Relaxed structures from a DFT study of these cases:
- an O vacancy near the interface of amorphous HfO2 on amorphous InGaZn4O7
- an O vacancy with added 2 H near the interface of amorphous HfO2 on amorphous InGaZn4O7

They can include metastable forms and reference structures, such as a clean host or a free molecule. Learned potentials proposed many of the starting structures, and made any amorphous part.

A periodic cell (Ga11H2Hf40In11O156Zn44), relaxed in r2SCAN:
264
Lattice="11 0 0 0 11 0 0 0 26.5684" pbc="T T T"
O 4.381 8.59 0.069
O 10.917 7.117 0.547
O 2.933 6.445 0.636
In 1.46 2.539 0.854
O 6.727 8.957 0.934
O 9.689 9.489 0.88
Zn 7.312 7.105 1.133
O 1.885 9.999 1.122
Zn 0.082 10.821 1.077
O 6.145 5.548 1.299
Zn 2.867 8.374 1.425
Zn 5.853 1.787 1.483
O 1.242 4.493 1.472
O 5.151 10.967 1.492
In 7.952 10.491 1.617
O 10.825 1.585 2.015
Zn 4.398 5.987 1.988
Zn 3.292 0.055 2.096
Zn 10.126 7.907 2.205
O 7.765 1.451 2.251
O 2.592 1.837 2.463
O 5.322 3.269 2.551
O 8.852 4.135 2.649
Zn 5.5 9.132 2.555
Zn 6.874 4.358 2.705
Ga 9.252 2.372 2.768
O 8.377 7.257 2.785
O 4.175 7.796 2.837
Zn 1.421 5.176 3.236
O 3.41 5.404 3.591
O 0.062 6.518 3.64
O 7 9.963 3.591
Zn 0.937 1.832 3.725
In 3.694 3.2 3.771
O 10.229 9.177 3.899
O 3.924 10.558 3.954
In 8.996 5.706 4.126
Zn 5.715 0.21 4.425
O 1.663 3.518 4.421
O 9.903 1.881 4.499
O 2.142 8.365 4.52
Zn 8.167 8.714 4.503
O 7.045 4.872 4.614
Ga 3.543 7.017 4.622
Zn 10.099 10.947 4.707
Ga 0.364 7.955 4.777
O 4.998 2.042 5.037
O 1.221 0.295 5.09
Ga 2.695 10.028 5.163
Zn 6.35 3.346 5.499
O 8.238 7.195 5.678
O 5.011 7.383 5.68
Zn 1.005 4.669 5.908
O 10.014 4.952 5.863
Zn 9.521 3.053 6.113
Zn 6.481 6.133 6.088
O 8.833 10.37 6.071
O 2.346 6.093 6.17
O 5.929 10.804 6.413
O 0.077 7.951 6.595
Ga 1.15 1.332 6.658
O 7.731 2.393 6.736
Zn 4.649 1.328 6.802
Zn 5.254 8.929 6.833
Ga 7.623 0.477 6.917
O 0.418 2.98 6.942
O 5.337 4.48 6.888
O 3.206 9.462 6.89
In 9.441 6.55 7.326
Zn 10.131 9.577 7.334
O 2.824 1.101 7.401
Zn 3.677 5.29 7.387
Zn 1.977 7.686 7.53
O 0.074 0.283 7.748
O 7.616 5.523 7.977
In 6.594 3.627 8.438
O 6.169 8.328 8.494
Ga 2.64 10.466 8.497
O 5.187 2.018 8.564
O 7.653 0.24 8.734
Zn 0.619 3.895 8.714
O 3.468 6.861 8.693
O 9.33 8.409 8.734
O 10.679 5.589 8.768
O 2.579 4.133 8.878
O 1.489 9.066 8.947
Zn 3.298 2.365 9.244
Ga 0.22 0.977 9.467
Zn 5.752 0.493 9.594
In 6.696 6.466 9.592
Zn 4.462 8.306 9.637
O 4.166 10.252 9.655
O 2.023 0.821 9.845
In 7.659 9.346 9.812
O 10.638 2.649 9.884
O 5.374 4.878 10.109
In 10.839 8.947 10.234
In 3.334 5.532 10.341
Zn 8.297 1.301 10.443
O 10.051 10.957 10.417
O 7.375 3.045 10.481
Ga 10.264 5.917 10.497
O 8.41 6.055 10.915
O 0.456 7.162 11.144
O 6.358 7.994 11.062
O 6.922 10.988 11.117
O 4.001 2.143 11.152
Zn 5.569 3.313 11.418
O 3.745 7.399 11.469
O 8.996 8.878 11.527
In 3.338 0.061 11.558
Zn 8.383 4.217 11.659
Zn 10.635 2.653 11.827
O 10.442 4.645 11.872
Zn 2.031 8.117 12.001
O 1.564 9.982 12.039
O 2.557 4.758 12.142
Zn 7.99 7.472 12.349
Zn 9.475 10.6 12.293
Zn 2.66 2.745 12.442
O 9.097 1.508 12.541
Ga 5.131 8.013 12.579
O 4.732 9.819 12.651
O 0.937 1.993 13.047
Zn 0.935 5.428 12.989
Zn 6.429 10.769 12.963
H 9.741 5.942 13.111
O 5.184 3.983 13.282
O 6.433 6.984 13.504
O 3.55 0.92 13.624
O 8.231 3.988 13.628
O 6.388 1.619 13.7
O 1.551 7.23 13.662
Zn 1.148 10.912 13.748
O 9.437 6.513 13.848
Zn 3.583 5.012 13.854
O 10.223 9.815 13.935
Ga 8.132 2.141 14.007
Zn 6.549 5.053 14.009
Zn 10.802 7.954 14.218
O 2.897 3.243 14.443
H 0.399 4.745 14.43
O 7.126 9.549 14.377
Zn 4.068 10.237 14.602
Hf 4.724 2.255 14.699
O 4.467 8.193 14.717
Hf 1 2.706 15.059
O 2.152 9.763 15.055
Hf 9.213 4.941 15.442
Hf 2.537 7.733 15.44
Hf 8.846 10.063 15.36
O 8.485 1.061 15.522
O 3.081 5.787 15.547
O 0.863 0.854 15.596
Hf 6.491 7.782 15.566
O 10.144 3.139 15.688
O 7.283 5.833 15.667
O 4.932 0.685 16.04
O 0.565 7.642 16.065
O 8.471 8.178 16.133
O 4.979 3.749 16.152
O 7.857 3.626 16.262
O 10.289 9.809 16.693
O 1.781 3.35 16.849
O 5.359 6.575 17.038
O 5.869 9.105 17.03
Hf 1.304 10.339 16.968
Hf 3.346 4.634 17.202
O 9.714 5.817 17.153
Hf 8.841 2.153 17.346
O 2.819 8.752 17.259
Hf 6.551 4.735 17.458
Hf 10.175 7.831 17.503
Hf 5.773 0.042 17.708
O 7.761 0.318 18.116
O 2.12 0.747 18.071
O 10.415 0.916 18.144
Hf 4.423 7.911 18.216
O 10.178 3.42 18.385
O 2.984 6.257 18.415
Hf 0.961 2.295 18.533
O 7.367 2.98 18.512
O 4.875 4.298 18.587
O 0.396 9.292 18.71
O 7.634 5.901 18.817
O 8.778 8.643 18.864
O 4.668 9.92 18.976
O 5.205 1.509 19.247
O 2.316 3.837 19.235
O 0.166 6.671 19.184
Hf 9.507 5.136 19.29
Hf 9.461 10.553 19.422
O 5.584 7.476 19.847
Hf 1.783 5.684 20.133
Hf 4.151 3.285 20.159
Hf 7.656 7.701 20.261
Hf 7.176 2.16 20.431
O 8.975 1.235 20.475
O 0.691 2.003 20.521
Hf 1.137 8.889 20.5
Hf 4.392 0.012 20.602
O 8.57 3.808 20.643
O 2.417 10.405 20.623
O 2.705 7.575 20.697
O 10.941 4.663 20.793
O 8.988 6.469 20.981
O 10.841 10.41 21.016
O 5.841 3.505 21.179
O 3.513 4.971 21.248
O 8.351 9.572 21.176
O 6.282 0.47 21.309
O 3.402 1.695 21.259
Hf 10.05 2.758 21.533
Hf 4.702 7.404 21.714
Hf 1.601 0.789 21.934
O 4.724 9.485 21.91
O 10.963 7.976 22.033
O 6.732 8.007 22.138
O 1.378 5.903 22.348
Hf 10.171 5.89 22.537
O 7.756 2.473 22.637
O 5.765 5.914 22.629
Hf 6.658 10.035 22.685
O 10.78 1.164 22.908
O 1.679 3.122 22.892
Hf 9.946 9.858 22.858
Hf 6.545 4.104 23.038
O 1.529 9.719 22.99
O 10.266 3.913 23.209
Hf 2.863 4.585 23.177
O 3.573 7.328 23.386
O 8.265 5.479 23.492
Hf 1.536 7.692 23.467
O 8.325 10.894 23.513
O 4.599 3.506 23.651
O 8.858 8.268 23.746
O 2.313 0.94 23.872
Hf 7.11 7.107 24.108
O 5.736 0.611 24.166
Hf 0.486 2.429 24.519
O 10.927 6.726 24.467
O 6.11 8.914 24.476
Hf 7.725 1.468 24.656
O 2.41 5.668 24.83
O 10.754 9.715 24.779
Hf 4.065 1.876 24.862
Zn 9.129 4.116 24.942
O 7.185 3.55 24.989
O 9.518 2.074 25.11
O 5.602 6.084 25.223
Hf 1.837 10.4 25.169
O 2.099 8.361 25.292
O 2.387 2.936 25.549
Hf 3.896 7.103 25.475
O 10.973 4.101 25.728
Hf 9.834 8.126 25.668
O 3.701 0.028 25.756
O 8.159 7.055 25.913
O 0.781 0.921 26.07
Hf 5.571 10.155 26.069
O 7.313 0.311 26.273
Zn 5.905 4.378 26.298
O 5.121 2.569 26.37
Hf 1.068 5.654 26.416

A periodic cell (Ga11H2Hf40In11O156Zn44), relaxed in r2SCAN:
264
Lattice="11 0 0 0 11 0 0 0 26.5684" pbc="T T T"
O 4.372 8.65 0.122
O 0.014 7.174 0.527
O 2.98 6.519 0.58
O 9.727 9.509 0.794
In 1.428 2.586 0.874
O 6.775 8.926 0.879
Zn 7.366 7.07 1.071
O 1.907 10.042 1.082
Zn 0.048 10.874 1.117
O 6.172 5.533 1.221
Zn 5.927 1.805 1.344
O 1.308 4.556 1.448
Zn 2.898 8.384 1.455
O 5.232 10.973 1.503
In 7.965 10.489 1.555
Zn 4.426 5.997 1.923
O 10.83 1.611 2.041
Zn 3.378 0.112 2.095
O 7.804 1.454 2.185
Zn 10.164 7.898 2.166
O 5.299 3.253 2.412
O 2.585 1.839 2.46
Zn 5.556 9.105 2.501
O 8.838 4.145 2.644
Zn 6.847 4.352 2.661
O 8.411 7.264 2.743
Ga 9.247 2.388 2.779
O 4.216 7.8 2.847
Zn 1.463 5.218 3.218
O 3.462 5.415 3.556
O 0.076 6.538 3.631
O 7.033 9.966 3.552
Zn 0.955 1.853 3.743
In 3.724 3.21 3.717
O 10.237 9.212 3.87
O 3.94 10.581 3.951
In 8.986 5.718 4.111
Zn 5.746 0.197 4.405
O 1.684 3.549 4.394
O 9.899 1.908 4.506
O 2.16 8.396 4.511
Zn 8.183 8.709 4.452
O 7.012 4.897 4.571
Ga 3.57 7.029 4.61
Zn 10.082 10.973 4.706
Ga 0.376 7.986 4.752
O 5.028 2.054 4.993
O 1.234 0.323 5.099
Ga 2.713 10.057 5.164
Zn 6.356 3.369 5.491
O 8.232 7.215 5.655
O 5.01 7.414 5.719
Zn 0.992 4.7 5.863
O 9.995 4.986 5.863
Zn 9.52 3.08 6.117
O 2.345 6.115 6.106
Zn 6.477 6.149 6.087
O 8.822 10.434 6.083
O 5.941 10.815 6.412
O 0.072 7.993 6.57
Ga 1.153 1.378 6.654
Zn 4.655 1.346 6.767
O 7.732 2.433 6.75
O 0.42 3.028 6.925
O 5.328 4.499 6.865
Zn 5.262 8.959 6.869
O 3.227 9.534 6.906
Ga 7.612 0.516 6.968
Zn 3.662 5.309 7.347
In 9.415 6.592 7.336
Zn 10.128 9.629 7.306
O 2.825 1.174 7.426
Zn 1.932 7.717 7.483
O 0.071 0.34 7.741
O 7.561 5.605 7.989
In 6.596 3.675 8.421
O 5.209 2.052 8.508
Ga 2.614 10.541 8.518
O 3.382 6.863 8.622
Zn 0.608 3.984 8.681
O 6.091 8.365 8.67
O 9.288 8.466 8.678
O 7.6 0.286 8.793
O 10.661 5.663 8.791
O 2.568 4.175 8.864
O 1.493 9.112 8.91
Zn 3.29 2.4 9.192
Ga 0.185 1.056 9.458
Zn 4.256 8.359 9.518
Zn 5.688 0.587 9.675
In 6.708 6.511 9.696
O 4.114 10.306 9.741
In 7.645 9.398 9.848
O 1.974 0.844 9.878
O 10.681 2.746 9.883
O 5.333 4.962 10.145
In 10.822 9.002 10.155
In 3.269 5.585 10.323
O 10.038 0.006 10.381
O 7.364 3.077 10.452
Ga 10.275 5.989 10.546
Zn 8.251 1.305 10.551
O 8.43 6.115 10.916
O 4.05 2.149 11.017
O 0.473 7.265 11.085
O 6.824 10.962 11.194
O 3.647 7.56 11.318
Zn 5.574 3.347 11.361
O 6.484 7.915 11.359
O 9.037 8.949 11.45
In 3.259 0.098 11.622
Zn 8.325 4.311 11.655
Zn 10.701 2.801 11.808
O 10.455 4.769 11.944
Zn 1.938 8.065 12.12
O 1.506 9.981 12.143
O 2.642 4.91 12.249
Zn 9.562 10.611 12.317
O 9.245 1.54 12.453
Zn 2.926 2.909 12.46
Ga 5.032 8.036 12.465
Zn 8.067 7.723 12.567
O 1.088 2.716 13.123
O 4.603 9.743 13.058
Zn 6.432 10.632 13.071
Zn 0.924 5.268 13.215
H 9.608 5.897 13.161
O 5.004 3.764 13.25
O 3.517 1.158 13.443
O 8.146 3.968 13.531
Zn 3.898 5.406 13.693
O 9.31 6.611 13.77
O 1.49 7.178 13.796
O 6.655 1.416 13.881
O 5.264 6.849 13.858
Zn 0.965 10.511 13.9
Ga 8.373 2.183 13.981
O 9.994 9.772 14.023
O 7.252 8.963 14.112
Zn 10.74 7.975 14.196
Zn 6.5 4.508 14.308
Hf 4.785 2.093 14.724
H 0.053 4.764 14.67
Zn 3.892 10.04 14.938
Hf 0.818 2.615 15.092
O 2.015 9.48 15.224
O 9.72 2.287 15.326
O 0.96 0.719 15.394
O 2.996 2.973 15.409
O 3.056 5.655 15.426
O 7.146 5.817 15.601
Hf 6.148 7.619 15.646
Hf 8.555 9.696 15.636
Hf 2.196 7.472 15.829
O 5.801 3.442 15.887
Hf 9.27 5.769 15.874
O 4.851 0.463 15.96
O 0.195 7.076 16.048
O 4.223 8.304 16.038
O 7.867 0.56 16.241
O 8.653 7.697 16.191
O 10.341 9.584 16.572
O 8.478 4.1 16.702
O 6.708 9.309 16.706
O 1.008 3.597 16.89
Hf 2.956 4.346 16.985
Hf 1.154 10.48 17.076
Hf 8.827 2.118 17.326
O 5.394 6.549 17.273
Hf 6.458 4.708 17.427
Hf 6.097 0.054 17.486
O 2.135 8.683 17.608
O 9.87 5.933 17.841
Hf 10.397 7.907 17.848
O 10.44 0.889 17.912
O 2.129 0.989 17.919
O 2.685 6.199 17.944
O 4.628 4.036 18.16
Hf 4.1 7.816 18.283
O 4.789 9.838 18.544
Hf 0.857 2.336 18.588
O 7.408 3.197 18.65
O 7.772 0.604 18.735
O 9.969 3.118 18.814
O 8.722 8.717 18.771
O 7.374 5.917 18.88
O 0.162 9.632 18.888
O 5.221 1.456 19.08
O 2.261 3.824 19.084
Hf 8.983 4.825 19.366
O 0.519 7.178 19.492
Hf 9.439 10.585 19.625
O 5.581 7.608 19.748
Hf 4.15 3.156 19.973
Hf 1.794 5.676 20.025
Hf 7.621 7.735 20.162
O 2.443 10.425 20.231
O 3.007 7.562 20.257
Hf 4.402 10.901 20.266
Hf 7.176 1.979 20.43
Hf 1.205 8.854 20.497
O 0.87 1.982 20.559
O 10.897 4.727 20.629
O 9.078 1.27 20.784
O 8.992 6.458 20.768
O 5.814 3.481 20.939
O 3.513 4.928 21.022
O 6.266 0.283 21.129
O 8.402 3.793 21.114
O 8.496 9.528 21.143
O 3.492 1.566 21.152
O 10.94 10.448 21.159
Hf 10.249 2.761 21.508
Hf 4.728 7.476 21.616
O 4.642 9.514 21.792
Hf 1.726 0.594 21.886
O 10.832 8.004 22.114
O 6.737 8.077 22.09
O 1.441 6.06 22.157
Hf 10.229 5.936 22.325
O 5.73 5.904 22.525
O 1.871 9.487 22.481
O 7.26 2.201 22.689
Hf 6.79 4.16 22.726
Hf 9.823 9.879 22.845
Hf 6.471 10.111 22.755
O 10.965 1.291 22.871
O 1.953 3.294 23.094
O 10.393 3.972 23.149
Hf 3.155 4.793 23.068
O 8.338 5.65 23.24
O 3.535 7.217 23.244
Hf 1.487 7.773 23.454
O 8.23 10.922 23.496
O 4.731 3.567 23.578
O 2.34 0.79 23.873
O 8.767 8.4 23.86
O 5.633 0.443 24.137
Hf 7.126 7.102 24.063
Hf 0.616 2.455 24.477
O 10.957 6.705 24.488
O 5.901 8.799 24.458
Hf 7.639 1.585 24.638
O 0.016 9.576 24.552
Hf 4.084 1.961 24.731
O 7.376 3.781 24.775
O 2.511 5.686 24.817
O 9.506 2.094 24.932
Zn 9.284 4.151 24.882
O 5.627 6.132 25.179
O 2.264 8.475 25.186
Hf 3.963 7.206 25.395
Hf 1.963 10.462 25.459
Hf 9.873 8.115 25.622
O 2.522 2.829 25.668
O 0.079 4.06 25.738
O 3.763 0.19 25.893
O 8.241 6.958 25.863
O 0.726 0.96 26.088
O 5.495 2.503 26.08
Zn 6.039 4.427 26.124
Hf 5.574 10.17 26.052
O 7.32 0.282 26.211
Hf 1.144 5.692 26.36

A periodic cell (Ga11H2Hf40In11O156Zn44, charge +2), relaxed in r2SCAN:
264
Lattice="11 0 0 0 11 0 0 0 26.5684" pbc="T T T"
O 4.383 8.645 0.149
O 0.025 7.18 0.543
O 2.979 6.521 0.592
O 9.718 9.509 0.825
In 1.401 2.592 0.867
O 6.78 8.932 0.89
Zn 7.359 7.074 1.061
O 1.899 10.043 1.101
Zn 0.045 10.87 1.103
O 6.166 5.538 1.245
Zn 5.915 1.809 1.348
Zn 2.874 8.379 1.43
O 1.302 4.557 1.461
O 5.225 10.975 1.529
In 7.954 10.502 1.555
Zn 4.416 6.013 1.923
Zn 3.361 0.115 2.078
O 10.821 1.6 2.063
O 7.793 1.446 2.235
Zn 10.157 7.901 2.157
O 2.574 1.849 2.46
O 5.328 3.24 2.474
Zn 5.537 9.11 2.475
O 8.845 4.139 2.672
Zn 6.859 4.366 2.666
Ga 9.246 2.38 2.791
O 8.414 7.258 2.761
O 4.196 7.813 2.867
Zn 1.468 5.223 3.217
O 3.46 5.424 3.579
O 7.019 9.955 3.565
Zn 0.958 1.851 3.739
In 3.712 3.209 3.704
O 0.08 6.534 3.662
O 10.223 9.214 3.9
O 3.918 10.608 3.965
In 8.998 5.711 4.119
Zn 5.734 0.192 4.393
O 1.692 3.542 4.417
Zn 8.164 8.665 4.398
O 9.899 1.91 4.528
O 7.025 4.896 4.595
Ga 3.574 7.053 4.601
O 2.152 8.402 4.564
Zn 10.056 10.975 4.713
Ga 0.365 7.992 4.769
O 5.009 2.056 5.01
O 1.23 0.332 5.115
Ga 2.707 10.072 5.177
Zn 6.33 3.373 5.473
O 8.229 7.218 5.665
O 4.994 7.411 5.751
Zn 0.983 4.701 5.868
O 9.988 4.984 5.879
Zn 9.507 3.082 6.12
O 2.32 6.115 6.138
Zn 6.476 6.155 6.081
O 8.829 10.487 6.128
O 5.943 10.824 6.419
O 0.053 7.999 6.586
Ga 1.145 1.384 6.661
Zn 4.641 1.335 6.769
O 7.715 2.457 6.766
O 0.411 3.028 6.935
O 5.317 4.506 6.864
Zn 5.266 8.975 6.868
O 3.241 9.566 6.919
Ga 7.6 0.54 6.996
Zn 3.669 5.337 7.34
In 9.408 6.599 7.339
Zn 10.115 9.638 7.322
O 2.817 1.198 7.441
Zn 1.922 7.717 7.49
O 0.097 0.331 7.759
O 7.544 5.611 7.992
In 6.567 3.695 8.421
O 5.213 2.06 8.493
Ga 2.604 10.555 8.524
O 3.397 6.877 8.625
Zn 0.606 3.982 8.688
O 6.097 8.376 8.674
O 9.276 8.464 8.687
O 7.594 0.305 8.814
O 10.653 5.658 8.773
O 2.565 4.188 8.878
O 1.494 9.114 8.904
Zn 3.289 2.411 9.196
Ga 0.187 1.054 9.472
Zn 4.258 8.377 9.525
Zn 5.666 0.634 9.719
In 6.718 6.532 9.698
O 4.109 10.317 9.738
O 1.976 0.85 9.892
O 10.679 2.743 9.879
In 7.647 9.418 9.862
O 5.341 4.976 10.114
In 10.834 9.001 10.165
In 3.272 5.606 10.32
O 7.356 3.092 10.419
O 10.044 10.99 10.377
Ga 10.281 5.993 10.533
Zn 8.234 1.313 10.574
O 8.436 6.108 10.876
O 4.09 2.137 10.989
O 0.51 7.252 11.034
O 6.807 10.963 11.198
O 3.66 7.562 11.311
O 6.495 7.92 11.344
Zn 5.587 3.364 11.367
O 9.041 8.945 11.44
In 3.253 0.087 11.63
Zn 8.335 4.321 11.638
Zn 10.706 2.805 11.81
O 10.459 4.771 11.921
Zn 1.942 8.04 12.14
O 1.503 9.957 12.122
O 2.658 4.91 12.212
Zn 9.578 10.611 12.319
O 9.234 1.543 12.416
Zn 2.954 2.91 12.455
Ga 5.045 8.039 12.467
Zn 8.069 7.757 12.598
O 4.588 9.743 13.037
O 1.104 2.743 13.104
H 9.61 5.907 13.145
Zn 6.423 10.637 13.09
O 5.007 3.768 13.224
Zn 0.931 5.246 13.22
O 3.518 1.171 13.408
O 8.127 3.956 13.489
Zn 3.911 5.409 13.68
O 9.304 6.616 13.752
O 5.296 6.841 13.836
O 1.483 7.148 13.789
O 6.654 1.425 13.856
Zn 0.973 10.478 13.898
Ga 8.374 2.18 13.971
O 10.002 9.764 14.006
O 7.25 8.991 14.083
Zn 10.745 7.964 14.235
Zn 6.502 4.498 14.311
Hf 4.783 2.087 14.725
H 0.041 4.759 14.653
Zn 3.895 10.007 14.957
Hf 0.827 2.6 15.081
O 2.012 9.447 15.216
O 9.731 2.269 15.287
O 0.982 0.704 15.372
O 3 2.967 15.384
O 3.064 5.639 15.394
O 7.146 5.804 15.594
Hf 8.558 9.704 15.632
Hf 6.166 7.611 15.655
O 4.852 0.451 15.936
O 5.787 3.439 15.874
Hf 9.268 5.759 15.871
Hf 2.207 7.444 15.854
O 0.192 7.068 16.048
O 4.234 8.287 16.013
O 7.866 0.57 16.222
O 8.634 7.696 16.155
O 10.342 9.574 16.559
O 8.475 4.075 16.66
O 6.715 9.317 16.689
O 1.016 3.585 16.868
Hf 2.963 4.342 16.97
Hf 1.161 10.476 17.075
Hf 8.834 2.116 17.319
O 5.411 6.556 17.274
Hf 6.464 4.705 17.43
Hf 6.101 0.06 17.479
O 2.168 8.7 17.61
O 9.846 5.929 17.832
Hf 10.385 7.901 17.848
O 10.452 0.89 17.894
O 2.135 0.99 17.905
O 2.684 6.216 17.872
O 4.631 4.04 18.154
Hf 4.109 7.821 18.286
O 4.8 9.838 18.529
Hf 0.863 2.336 18.58
O 7.42 3.198 18.644
O 7.78 0.603 18.719
O 9.977 3.126 18.799
O 8.715 8.709 18.756
O 7.375 5.907 18.883
O 0.163 9.623 18.877
O 5.229 1.454 19.068
O 2.261 3.839 19.071
Hf 8.982 4.82 19.383
O 0.524 7.17 19.477
Hf 9.444 10.58 19.618
O 5.59 7.614 19.752
Hf 4.154 3.158 19.97
Hf 1.787 5.668 20.039
O 3.014 7.544 20.244
Hf 7.627 7.737 20.167
O 2.447 10.418 20.221
Hf 4.405 10.901 20.253
Hf 7.181 1.973 20.424
Hf 1.212 8.85 20.487
O 0.875 1.98 20.55
O 10.897 4.728 20.636
O 9.084 1.262 20.774
O 8.986 6.451 20.787
O 5.817 3.47 20.943
O 3.518 4.923 21.023
O 6.27 0.273 21.12
O 3.495 1.563 21.139
O 8.406 3.782 21.118
O 8.521 9.509 21.127
O 10.948 10.441 21.153
Hf 10.255 2.75 21.507
Hf 4.735 7.473 21.615
O 4.631 9.513 21.788
Hf 1.73 0.59 21.878
O 10.844 7.992 22.116
O 6.737 8.092 22.103
O 1.447 6.051 22.163
Hf 10.231 5.929 22.336
O 5.752 5.907 22.529
O 1.877 9.483 22.479
O 7.271 2.183 22.686
Hf 6.781 4.14 22.739
Hf 9.824 9.856 22.831
Hf 6.433 10.122 22.764
O 10.973 1.289 22.864
O 1.968 3.291 23.094
Hf 3.162 4.794 23.07
O 10.409 3.961 23.154
O 3.544 7.211 23.245
O 8.346 5.619 23.277
Hf 1.5 7.772 23.453
O 8.222 10.884 23.499
O 4.74 3.567 23.588
O 2.339 0.789 23.876
O 8.79 8.364 23.851
Hf 7.13 7.098 24.053
O 5.624 0.451 24.157
Hf 0.617 2.466 24.467
O 10.977 6.7 24.51
O 5.889 8.797 24.476
Hf 7.669 1.564 24.623
O 0.016 9.575 24.557
Hf 4.072 1.973 24.749
O 7.361 3.74 24.792
O 2.526 5.687 24.828
O 9.521 2.083 24.924
Zn 9.272 4.15 24.873
O 5.638 6.132 25.19
O 2.282 8.484 25.186
Hf 3.975 7.211 25.395
Hf 1.953 10.47 25.443
Hf 9.882 8.108 25.619
O 2.494 2.836 25.667
O 0.065 4.06 25.754
O 3.754 0.192 25.911
O 8.243 6.967 25.874
O 0.721 0.959 26.102
O 5.416 2.541 26.139
Zn 6.022 4.428 26.121
Hf 5.563 10.175 26.055
O 7.295 0.316 26.236
Hf 1.142 5.689 26.352
